Relaxed point defects in Ti6C2N (P42/mnm)

Each is one defect in a periodic cell, named by the atoms that it adds and removes. Nearby atoms may have rearranged, and its site needn't be the most stable one. Unless it was free, the lattice is the bulk crystal's, which may come from another functional.

One interstitial He atom (C4HeN2Ti12), relaxed in r2SCAN with the lattice free:
19
Lattice="5.0026 0 0 5.0026 5.0026 0 10.0053 0 9.3274" pbc="T T T"
Ti 3.917 0.924 1.492
Ti 6.088 4.079 1.492
C 7.504 2.501 1.561
He 5.003 2.501 2.332
C 5.003 0 3.103
Ti 6.58 1.416 3.172
Ti 8.428 3.587 3.172
Ti 8.982 1.001 4.698
N 12.507 2.501 4.68
Ti 11.029 4.001 4.698
C 10.005 0 6.236
Ti 11.5 1.495 6.198
Ti 13.513 3.508 6.198
Ti 14.001 1.007 7.793
C 12.507 2.501 7.756
Ti 16.015 3.996 7.793
N 10.005 0 9.311
Ti 11.505 1.478 9.293
Ti 13.508 3.525 9.293
